Relaxed crystal structures

MnCr2S4 (Fd-3m), relaxed in PBE:
{"group": "Fd-3m", "origin": 2, "cell": {"a": 10.043}, "sites": [["Mn", "8a", 0.125, 0.125, 0.125], ["Cr", "16d", 0.5, 0.5, 0.5], ["S", "32e", 0.2612, 0.2612, 0.2612]]}

Rb2Mn3S4 (Ibam), relaxed in PBE:
{"group": "Ibam", "cell": {"a": 5.652, "b": 11.215, "c": 13.739}, "sites": [["Rb", "8j", 0.2368, 0.1224, 0], ["Mn", "4b", 0.5, 0, 0.25], ["Mn", "8g", 0, 0.245, 0.25], ["S", "16k", 0.231, 0.3676, 0.1526]]}

Rb2Mn3S4 (C222), relaxed in PBE:
{"group": "C222", "cell": {"a": 5.624, "b": 13.712, "c": 5.619}, "sites": [["Rb", "4k", 0.25, 0.25, 0.7462], ["Mn", "2a", 0, 0, 0], ["Mn", "2b", 0, 0.5, 0], ["Mn", "2d", 0, 0, 0.5], ["S", "8l", 0.2375, 0.0965, 0.2373]]}

K2Mn3S4 (C222), relaxed in PBE:
{"group": "C222", "cell": {"a": 5.55, "b": 13.281, "c": 5.547}, "sites": [["K", "4k", 0.25, 0.25, 0.7491], ["Mn", "2a", 0, 0, 0], ["Mn", "2b", 0, 0.5, 0], ["Mn", "2d", 0, 0, 0.5], ["S", "8l", 0.2379, 0.1012, 0.238]]}

K2CoMn2S4 (C222), relaxed in PBE:
{"group": "C222", "cell": {"a": 5.572, "b": 13.166, "c": 5.429}, "sites": [["K", "4k", 0.25, 0.25, 0.7483], ["Co", "2a", 0, 0, 0], ["Mn", "2b", 0, 0.5, 0], ["Mn", "2d", 0, 0, 0.5], ["S", "8l", 0.2392, 0.0999, 0.2355]]}

Li2Mn3S4 (I-42m), relaxed in PBE:
{"group": "I-42m", "cell": {"a": 5.577, "c": 11.343}, "sites": [["Li", "4e", 0, 0, 0.2625], ["Mn", "2a", 0, 0, 0], ["Mn", "4c", 0, 0.5, 0], ["S", "8i", 0.2372, 0.2372, 0.1175]]}

MnS (P-43m), relaxed in PBE:
{"group": "P-43m", "cell": {"a": 5.592}, "sites": [["Mn", "1a", 0, 0, 0], ["Mn", "3d", 0.5, 0, 0], ["S", "4e", 0.2356, 0.2356, 0.2356]]}

Rb2Mn7S8 (C222), relaxed in PBE:
{"group": "C222", "cell": {"a": 5.607, "b": 24.92, "c": 5.605}, "sites": [["Rb", "4k", 0.25, 0.25, 0.7467], ["Mn", "2a", 0, 0, 0], ["Mn", "4g", 0, 0.1124, 0], ["Mn", "4g", 0, 0.6121, 0], ["Mn", "4h", 0, 0.112, 0.5], ["S", "8l", 0.2382, 0.1655, 0.2381], ["S", "8l", 0.2352, 0.0594, 0.7649]]}
